Relaxed point defects in TmAu (Cmcm)

Each is one defect in a periodic cell, named by the atoms that it adds and removes. Nearby atoms may have rearranged, and its site needn't be the most stable one. Unless it was free, the lattice is the bulk crystal's, which may come from another functional.

One Tm vacancy (Au24Tm23), relaxed in r2SCAN:
47
Lattice="0 10.7729 0 -5.4662 -5.3865 -9.1763 -21.8647 0 -18.3527" pbc="T T T"
Au -23.708 0.969 -24.103
Tm -23.694 3.908 -24.086
Au -23.674 -0.988 -21.838
Tm -21.865 1.485 -21.831
Au -21.865 4.424 -21.799
Tm -23.697 6.864 -21.809
Au -18.241 -4.417 -19.484
Tm -18.228 -1.479 -19.502
Au -20.043 0.946 -19.536
Tm -20.057 3.879 -19.482
Au -21.865 6.371 -19.53
Tm -21.865 9.324 -19.513
Tm -16.399 -3.886 -17.206
Au -16.399 -0.96 -17.206
Tm -18.275 1.482 -17.206
Au -18.269 4.419 -17.206
Tm -20.057 6.91 -17.206
Au -20.083 9.845 -17.206
Tm -16.399 3.892 -14.968
Tm -14.569 -1.479 -14.91
Au -12.754 0.946 -14.876
Au -16.399 0.962 -14.937
Tm -12.74 3.879 -14.93
Au -14.556 6.356 -14.927
Au -14.59 4.398 -12.662
Au -12.741 -0.988 -12.573
Tm -14.566 1.478 -12.632
Tm -10.932 1.485 -12.58
Au -10.932 4.424 -12.612
Tm -12.765 6.864 -12.603
Au -7.288 -4.44 -10.359
Tm -7.274 -1.507 -10.305
Au -9.089 0.969 -10.308
Tm -9.103 3.908 -10.325
Au -10.932 6.348 -10.298
Tm -10.932 9.278 -10.267
Au -5.466 -0.835 -8.029
Tm -7.273 1.523 -8.029
Au -7.248 4.458 -8.029
Tm -9.056 6.868 -8.029
Au -9.062 9.806 -8.029
Tm -3.658 -1.507 -5.753
Au -5.466 0.985 -5.705
Tm -5.466 3.938 -5.722
Au -3.644 6.333 -5.699
Tm -3.634 1.478 -3.426
Au -3.657 4.398 -3.396

One Au vacancy (Au23Tm24), relaxed in r2SCAN:
47
Lattice="0 10.7729 0 -5.4662 -5.3865 -9.1763 -21.8647 0 -18.3527" pbc="T T T"
Au -23.68 0.967 -24.079
Tm -23.691 3.897 -24.089
Au -23.675 -0.97 -21.777
Tm -21.865 1.512 -21.774
Au -21.865 4.436 -21.795
Tm -23.703 6.867 -21.813
Au -18.213 -4.42 -19.509
Tm -18.224 -1.489 -19.499
Au -20.062 0.982 -19.482
Tm -20.013 3.927 -19.518
Au -21.865 6.271 -19.452
Tm -21.865 9.246 -19.474
Tm -16.399 -3.89 -17.206
Au -16.399 -0.953 -17.206
Tm -18.226 1.506 -17.206
Au -18.225 4.434 -17.206
Tm -20.056 6.846 -17.206
Au -20.047 9.795 -17.206
Tm -14.573 -1.489 -14.912
Au -16.399 0.965 -14.913
Au -12.735 0.982 -14.929
Tm -16.399 3.902 -14.901
Tm -12.784 3.927 -14.893
Au -14.584 6.353 -14.902
Au -12.742 -0.97 -12.634
Tm -14.56 1.481 -12.637
Tm -10.932 1.512 -12.637
Au -14.589 4.416 -12.601
Au -10.932 4.436 -12.616
Tm -12.771 6.867 -12.598
Au -7.269 -4.405 -10.306
Tm -7.318 -1.46 -10.341
Au -9.117 0.967 -10.333
Tm -9.106 3.897 -10.323
Au -10.932 6.352 -10.322
Tm -10.932 9.289 -10.334
Tm -5.466 -3.947 -8.029
Tm -7.275 1.46 -8.029
Au -7.284 4.409 -8.029
Tm -9.105 6.893 -8.029
Au -9.106 9.821 -8.029
Au -5.466 0.885 -5.783
Tm -5.466 3.86 -5.76
Au -3.663 6.368 -5.753
Tm -3.615 -1.46 -5.717
Au -3.656 4.416 -3.458
Tm -3.628 1.481 -3.422
